Relaxed structures from a DFT study of CH3Cl adsorbed on Al/Ni-terminated NiAl(110)

They can include metastable forms and reference structures, such as a clean host or a free molecule. Learned potentials proposed many of the starting structures, and made any amorphous part.

A slab (Al32CClH3Ni32), relaxed in rev-vdW-DF2 with the first 32 atoms held:
69
Lattice="9.9787 0 0 -3.3262 9.408 0 0 0 25" pbc="T T F"
Ni 0 0 6
Al 2.495 0 6
Ni 4.989 0 6
Al 7.484 0 6
Al -0.832 2.352 6
Ni 1.663 2.352 6
Al 4.158 2.352 6
Ni 6.652 2.352 6
Ni -1.663 4.704 6
Al 0.832 4.704 6
Ni 3.326 4.704 6
Al 5.821 4.704 6
Al -2.495 7.056 6
Ni 0 7.056 6
Al 2.495 7.056 6
Ni 4.989 7.056 6
Al 0.832 1.176 8.037
Ni 3.326 1.176 8.037
Al 5.821 1.176 8.037
Ni 8.316 1.176 8.037
Ni 0 3.528 8.037
Al 2.495 3.528 8.037
Ni 4.989 3.528 8.037
Al 7.484 3.528 8.037
Al -0.832 5.88 8.037
Ni 1.663 5.88 8.037
Al 4.158 5.88 8.037
Ni 6.653 5.88 8.037
Ni -1.663 8.232 8.037
Al 0.832 8.232 8.037
Ni 3.326 8.232 8.037
Al 5.821 8.232 8.037
Ni 0.001 0.001 10.026
Ni 4.993 0.006 10.039
Ni 6.648 2.346 10.04
Ni 1.662 2.353 10.027
Ni -1.663 4.704 10.028
Ni 3.325 4.705 10.027
Ni 0 7.056 10.028
Ni 4.989 7.055 10.026
Al 7.485 -0.001 10.056
Al -0.831 2.354 10.055
Al 4.156 2.353 10.057
Al 0.832 4.704 10.061
Al 5.822 4.705 10.055
Al -2.495 7.056 10.059
Al 2.493 7.055 10.055
Al -0.832 9.407 10.056
Ni 3.326 1.176 11.972
Ni 8.319 1.175 11.972
Ni 0 3.525 11.984
Ni 4.989 3.528 11.972
Ni 1.666 5.881 11.984
Ni 6.653 5.878 11.982
Ni -1.661 8.233 11.982
Ni 3.328 8.229 11.973
Al 0.832 1.175 12.158
Al 5.823 1.175 12.224
Al 2.497 3.527 12.161
Al 7.487 3.528 12.156
Al -0.83 5.879 12.157
Al 4.159 5.879 12.157
Al 0.832 8.23 12.155
Al 5.822 8.232 12.151
Cl 5.727 1.251 15.055
H 3.606 8.612 15.135
H 8.019 0.64 15.202
C 7.093 0.193 15.579
H 7.074 0.156 16.672

A slab (Al32CClH3Ni32), relaxed in rev-vdW-DF2 with the first 32 atoms held:
69
Lattice="9.9787 0 0 -3.3262 9.408 0 0 0 25" pbc="T T F"
Ni 0 0 6
Al 2.495 0 6
Ni 4.989 0 6
Al 7.484 0 6
Al -0.832 2.352 6
Ni 1.663 2.352 6
Al 4.158 2.352 6
Ni 6.652 2.352 6
Ni -1.663 4.704 6
Al 0.832 4.704 6
Ni 3.326 4.704 6
Al 5.821 4.704 6
Al -2.495 7.056 6
Ni 0 7.056 6
Al 2.495 7.056 6
Ni 4.989 7.056 6
Al 0.832 1.176 8.037
Ni 3.326 1.176 8.037
Al 5.821 1.176 8.037
Ni 8.316 1.176 8.037
Ni 0 3.528 8.037
Al 2.495 3.528 8.037
Ni 4.989 3.528 8.037
Al 7.484 3.528 8.037
Al -0.832 5.88 8.037
Ni 1.663 5.88 8.037
Al 4.158 5.88 8.037
Ni 6.653 5.88 8.037
Ni -1.663 8.232 8.037
Al 0.832 8.232 8.037
Ni 3.326 8.232 8.037
Al 5.821 8.232 8.037
Ni 4.988 0.001 10.027
Ni 1.663 2.352 10.028
Ni 6.651 2.353 10.027
Ni 3.327 4.704 10.028
Ni 8.315 4.703 10.026
Ni 0.001 7.057 10.026
Ni 4.993 7.062 10.04
Ni 6.648 9.403 10.04
Al 2.495 0.003 10.055
Al 7.482 0.001 10.057
Al -0.83 2.353 10.055
Al 4.158 2.352 10.061
Al 0.832 4.704 10.059
Al 5.819 4.703 10.055
Al -2.494 7.055 10.056
Al 2.494 7.055 10.056
Ni 3.326 1.173 11.984
Ni 8.315 1.176 11.972
Ni 0 3.526 11.982
Ni 4.992 3.529 11.984
Ni 1.665 5.88 11.982
Ni 6.654 5.878 11.973
Ni -1.66 8.231 11.972
Ni 3.326 8.232 11.972
Al 0.834 1.177 12.155
Al 5.823 1.175 12.161
Al 2.496 3.527 12.157
Al 7.485 3.528 12.157
Al -0.831 5.88 12.151
Al 4.158 5.878 12.156
Al 0.833 8.231 12.157
Al 5.823 8.231 12.224
Cl 5.721 8.304 15.054
H 6.995 6.302 15.17
H -1.944 7.774 15.167
C 7.133 7.309 15.579
H 7.139 7.306 16.673

A slab (Al32CClH3Ni32), relaxed in rev-vdW-DF2 with the first 32 atoms held:
69
Lattice="9.9787 0 0 -3.3262 9.408 0 0 0 25" pbc="T T F"
Ni 0 0 6
Al 2.495 0 6
Ni 4.989 0 6
Al 7.484 0 6
Al -0.832 2.352 6
Ni 1.663 2.352 6
Al 4.158 2.352 6
Ni 6.652 2.352 6
Ni -1.663 4.704 6
Al 0.832 4.704 6
Ni 3.326 4.704 6
Al 5.821 4.704 6
Al -2.495 7.056 6
Ni 0 7.056 6
Al 2.495 7.056 6
Ni 4.989 7.056 6
Al 0.832 1.176 8.037
Ni 3.326 1.176 8.037
Al 5.821 1.176 8.037
Ni 8.316 1.176 8.037
Ni 0 3.528 8.037
Al 2.495 3.528 8.037
Ni 4.989 3.528 8.037
Al 7.484 3.528 8.037
Al -0.832 5.88 8.037
Ni 1.663 5.88 8.037
Al 4.158 5.88 8.037
Ni 6.653 5.88 8.037
Ni -1.663 8.232 8.037
Al 0.832 8.232 8.037
Ni 3.326 8.232 8.037
Al 5.821 8.232 8.037
Ni 0.001 0.001 10.026
Ni 4.993 0.006 10.04
Ni 6.648 2.346 10.039
Ni 1.662 2.353 10.027
Ni -1.663 4.704 10.028
Ni 3.325 4.705 10.027
Ni 0 7.056 10.028
Ni 4.989 7.054 10.026
Al 7.485 -0.001 10.056
Al -0.831 2.354 10.055
Al 4.156 2.353 10.057
Al 0.832 4.704 10.061
Al 5.822 4.705 10.056
Al -2.494 7.056 10.059
Al 2.493 7.054 10.055
Al -0.832 9.407 10.055
Ni 3.326 1.176 11.972
Ni 8.319 1.175 11.972
Ni 0 3.525 11.984
Ni 4.989 3.528 11.972
Ni 1.666 5.881 11.984
Ni 6.653 5.878 11.982
Ni -1.661 8.232 11.982
Ni 3.328 8.229 11.972
Al 0.833 1.175 12.157
Al 5.823 1.174 12.225
Al 2.497 3.526 12.161
Al 7.487 3.528 12.156
Al -0.83 5.879 12.157
Al 4.159 5.879 12.158
Al 0.832 8.229 12.156
Al 5.822 8.231 12.15
H 8.051 0.783 15.135
Cl 5.72 1.234 15.056
H 3.737 8.687 15.2
C 7.174 0.3 15.578
H 7.203 0.329 16.671

A slab (Al32CClH3Ni32), relaxed in rev-vdW-DF2 with the first 32 atoms held:
69
Lattice="9.9787 0 0 -3.3262 9.408 0 0 0 25" pbc="T T F"
Ni 0 0 6
Al 2.495 0 6
Ni 4.989 0 6
Al 7.484 0 6
Al -0.832 2.352 6
Ni 1.663 2.352 6
Al 4.158 2.352 6
Ni 6.652 2.352 6
Ni -1.663 4.704 6
Al 0.832 4.704 6
Ni 3.326 4.704 6
Al 5.821 4.704 6
Al -2.495 7.056 6
Ni 0 7.056 6
Al 2.495 7.056 6
Ni 4.989 7.056 6
Al 0.832 1.176 8.037
Ni 3.326 1.176 8.037
Al 5.821 1.176 8.037
Ni 8.316 1.176 8.037
Ni 0 3.528 8.037
Al 2.495 3.528 8.037
Ni 4.989 3.528 8.037
Al 7.484 3.528 8.037
Al -0.832 5.88 8.037
Ni 1.663 5.88 8.037
Al 4.158 5.88 8.037
Ni 6.653 5.88 8.037
Ni -1.663 8.232 8.037
Al 0.832 8.232 8.037
Ni 3.326 8.232 8.037
Al 5.821 8.232 8.037
Ni 0.002 0.001 10.024
Ni 4.99 0 10.03
Ni 1.663 2.353 10.03
Ni 6.651 2.352 10.026
Ni -1.663 4.703 10.032
Ni 3.326 4.703 10.026
Ni 0 7.058 10.024
Ni 4.987 7.056 10.032
Al 2.495 0.001 10.057
Al 7.484 0.001 10.058
Al -0.832 2.352 10.058
Al 4.157 2.352 10.059
Al 0.832 4.705 10.058
Al 5.824 4.708 10.066
Al 2.494 7.056 10.058
Al 7.481 7.051 10.065
Ni 3.325 1.175 11.984
Ni 8.315 1.177 11.982
Ni -0.001 3.529 11.983
Ni 4.987 3.527 11.98
Ni 1.663 5.88 11.983
Ni 6.651 5.882 12.009
Ni -1.662 8.236 11.98
Ni 3.325 8.232 11.983
Al -0.824 5.883 12.149
Al 5.818 8.242 12.143
Al 0.83 1.177 12.158
Al 5.821 1.177 12.161
Al 2.494 3.529 12.161
Al 7.484 3.52 12.155
Al 4.148 5.878 12.156
Al 0.831 8.231 12.159
H -2.008 7.862 14.847
Cl 6.642 5.935 15.254
C -2.456 7.423 15.75
H 6.801 8.113 16.198
H -1.684 7.138 16.47

A slab (Al32CClH3Ni32), relaxed in rev-vdW-DF2 with the first 32 atoms held:
69
Lattice="9.9787 0 0 -3.3262 9.408 0 0 0 25" pbc="T T F"
Ni 0 0 6
Al 2.495 0 6
Ni 4.989 0 6
Al 7.484 0 6
Al -0.832 2.352 6
Ni 1.663 2.352 6
Al 4.158 2.352 6
Ni 6.652 2.352 6
Ni -1.663 4.704 6
Al 0.832 4.704 6
Ni 3.326 4.704 6
Al 5.821 4.704 6
Al -2.495 7.056 6
Ni 0 7.056 6
Al 2.495 7.056 6
Ni 4.989 7.056 6
Al 0.832 1.176 8.037
Ni 3.326 1.176 8.037
Al 5.821 1.176 8.037
Ni 8.316 1.176 8.037
Ni 0 3.528 8.037
Al 2.495 3.528 8.037
Ni 4.989 3.528 8.037
Al 7.484 3.528 8.037
Al -0.832 5.88 8.037
Ni 1.663 5.88 8.037
Al 4.158 5.88 8.037
Ni 6.653 5.88 8.037
Ni -1.663 8.232 8.037
Al 0.832 8.232 8.037
Ni 3.326 8.232 8.037
Al 5.821 8.232 8.037
Ni 0.004 0.006 10.039
Ni 4.99 -0.001 10.027
Ni 1.659 2.346 10.04
Ni 6.651 2.351 10.026
Ni -1.663 4.706 10.026
Ni 3.326 4.704 10.028
Ni 0.001 7.055 10.027
Ni 4.989 7.056 10.028
Al -0.833 2.353 10.056
Al 4.158 2.353 10.056
Al 0.833 4.705 10.055
Al 5.821 4.704 10.059
Al 2.494 7.056 10.061
Al 7.483 7.056 10.056
Al -0.83 9.407 10.057
Al 4.157 9.405 10.055
Ni 3.325 1.176 11.972
Ni 8.311 1.177 11.972
Ni -0.002 3.531 11.972
Ni 4.987 3.528 11.982
Ni 1.66 5.879 11.984
Ni 6.652 5.882 11.982
Ni -1.663 8.232 11.972
Ni 3.326 8.235 11.984
Al 0.829 1.178 12.225
Al 5.819 1.177 12.157
Al 2.494 3.53 12.156
Al 7.483 3.529 12.151
Al -0.833 5.881 12.158
Al 4.156 5.881 12.157
Al 0.829 8.234 12.162
Al 5.818 8.232 12.155
Cl 0.915 1.103 15.056
H 8.555 1.518 15.066
H -0.462 3.029 15.268
C -0.573 1.983 15.576
H -0.646 1.884 16.663
